Relaxed point defects in Sc5Pd3RhCu (P4/nmm)

Each is one defect in a periodic cell, named by the atoms that it adds and removes. Nearby atoms may have rearranged, and its site needn't be the most stable one. Unless it was free, the lattice is the bulk crystal's, which may come from another functional.

One interstitial H atom (Cu16HPd48Rh16Sc80, net moment 0.9 μB), relaxed in r2SCAN with the lattice free:
161
Lattice="0 6.4962 0 6.4962 6.4962 0 -16.2406 -16.2406 -66.4464" pbc="T T T"
Sc -15.427 -15.427 -65.288
Sc -15.427 -12.179 -65.288
Sc -12.179 -12.179 -65.288
Sc -12.179 -8.931 -65.288
Pd -13.803 -13.803 -63.607
Pd -13.803 -10.555 -63.607
Pd -10.555 -10.555 -63.607
Pd -10.555 -7.306 -63.607
Sc -12.179 -12.179 -61.935
Sc -12.179 -8.931 -61.935
Sc -8.931 -8.931 -61.935
Sc -8.931 -5.682 -61.935
Pd -13.803 -13.803 -60.241
Pd -13.803 -10.555 -60.241
Pd -10.555 -10.555 -60.242
Pd -10.555 -7.307 -60.242
Sc -12.179 -12.179 -58.551
Sc -12.179 -8.931 -58.551
Sc -8.931 -8.931 -58.551
Sc -8.931 -5.682 -58.551
Pd -13.803 -13.803 -56.846
Pd -13.803 -10.555 -56.846
Pd -10.555 -10.555 -56.846
Pd -10.555 -7.307 -56.846
Sc -12.179 -12.179 -55.15
Sc -12.179 -8.931 -55.15
Sc -8.931 -8.931 -55.15
Sc -8.931 -5.682 -55.15
Rh -10.555 -10.555 -53.558
Rh -10.555 -7.307 -53.558
Rh -7.307 -7.307 -53.558
Rh -7.307 -4.058 -53.558
Sc -12.179 -12.179 -51.992
Sc -12.179 -8.931 -51.991
Sc -8.931 -8.931 -51.991
Sc -8.93 -5.682 -51.992
Cu -10.555 -7.306 -50.428
Cu -10.555 -4.059 -50.428
Cu -7.307 -4.057 -50.428
Cu -7.307 -0.811 -50.428
Cu -8.931 -8.931 -49.267
Cu -8.929 -5.682 -49.268
Cu -5.684 -5.682 -49.268
Cu -5.682 -2.434 -49.267
Sc -10.555 -10.555 -47.704
Sc -10.555 -7.306 -47.704
Sc -7.307 -7.307 -47.703
Sc -7.307 -4.058 -47.703
Rh -8.931 -8.931 -46.136
Rh -8.93 -5.682 -46.137
Rh -5.683 -5.682 -46.137
Rh -5.683 -2.434 -46.136
Sc -10.555 -10.554 -44.546
Sc -10.555 -7.307 -44.546
Sc -7.307 -4.058 -44.544
Sc -7.307 -0.811 -44.544
Pd -8.929 -5.682 -42.853
Pd -5.684 -5.682 -42.853
Pd -8.93 -8.931 -42.845
Pd -5.683 -2.434 -42.845
Sc -7.307 -7.302 -41.145
Sc -7.307 -4.063 -41.145
Sc -4.059 -0.805 -41.147
Sc -4.059 2.433 -41.147
Pd -8.936 -8.931 -39.479
Pd -5.677 -2.434 -39.479
Pd -8.937 -5.682 -39.436
Pd -5.676 0.814 -39.436
Sc -4.059 -4.051 -37.755
Sc -7.307 -4.049 -37.771
Sc -7.307 -0.82 -37.771
Sc -4.059 -0.817 -37.755
Pd -5.698 -5.682 -36.125
Pd -5.685 -2.434 -36.069
Pd -2.419 0.814 -36.125
Pd -2.432 4.062 -36.069
Sc -7.307 -7.302 -34.405
Sc -7.307 -4.063 -34.405
Sc -4.059 -0.805 -34.401
Sc -4.059 2.432 -34.401
H -4.059 0.814 -33.228
Sc -5.678 -2.434 -32.052
Sc -2.439 -2.434 -32.052
Sc -5.677 0.814 -32.055
Sc -2.44 0.814 -32.055
Pd -7.307 -4.056 -30.387
Pd -7.307 -0.813 -30.387
Pd -4.059 -4.043 -30.331
Pd -4.059 -0.826 -30.331
Sc -5.69 -5.682 -28.701
Sc -5.692 -2.434 -28.685
Sc -2.427 0.814 -28.701
Sc -2.425 4.062 -28.685
Pd -4.059 -0.804 -27.021
Pd -0.81 -0.805 -26.977
Pd -4.059 2.432 -27.021
Pd -0.81 2.432 -26.977
Sc -5.678 -2.434 -25.312
Sc -2.439 -2.434 -25.312
Sc -5.677 0.814 -25.309
Sc -2.44 0.814 -25.309
Pd -4.059 -4.057 -23.603
Pd -4.059 -0.812 -23.603
Pd -0.81 -0.811 -23.611
Pd -0.81 2.438 -23.611
Sc -2.434 0.814 -21.911
Sc 0.813 0.814 -21.911
Sc -2.434 4.062 -21.912
Sc 0.813 4.062 -21.912
Rh -4.059 -4.058 -20.319
Rh -4.059 -0.811 -20.319
Rh -0.81 -0.81 -20.32
Rh -0.81 2.438 -20.32
Sc -2.434 -2.434 -18.753
Sc -2.435 0.814 -18.753
Sc 0.814 0.814 -18.753
Sc 0.813 4.062 -18.753
Cu -4.059 -4.057 -17.189
Cu -4.059 -0.812 -17.189
Cu -0.81 -0.81 -17.189
Cu -0.81 2.437 -17.189
Cu -2.435 0.814 -16.029
Cu -2.433 4.062 -16.028
Cu 0.813 4.062 -16.028
Cu 0.815 7.31 -16.029
Sc -0.81 -0.81 -14.465
Sc -0.81 2.438 -14.465
Sc 2.438 2.438 -14.465
Sc 2.438 5.686 -14.465
Rh -2.434 -2.434 -12.898
Rh -2.434 0.814 -12.898
Rh 0.814 0.814 -12.898
Rh 0.814 4.062 -12.898
Sc -0.81 -0.81 -11.306
Sc -0.81 2.438 -11.306
Sc 2.438 2.438 -11.306
Sc 2.438 5.686 -11.306
Pd 0.814 0.814 -9.61
Pd 0.814 4.062 -9.61
Pd 4.062 4.062 -9.61
Pd 4.062 7.31 -9.61
Sc -0.81 -0.81 -7.905
Sc -0.81 2.438 -7.905
Sc 2.438 2.438 -7.905
Sc 2.438 5.686 -7.905
Pd 0.814 0.814 -6.214
Pd 0.814 4.062 -6.216
Pd 4.062 4.062 -6.216
Pd 4.062 7.31 -6.214
Sc -0.81 -0.81 -4.522
Sc -0.81 2.438 -4.522
Sc 2.438 2.438 -4.522
Sc 2.438 5.686 -4.522
Pd 0.814 0.814 -2.849
Pd 0.814 4.062 -2.849
Pd 4.062 4.062 -2.849
Pd 4.062 7.31 -2.849
Sc 2.438 2.438 -1.168
Sc 2.438 5.686 -1.168
Sc 5.686 5.686 -1.168
Sc 5.686 8.934 -1.168
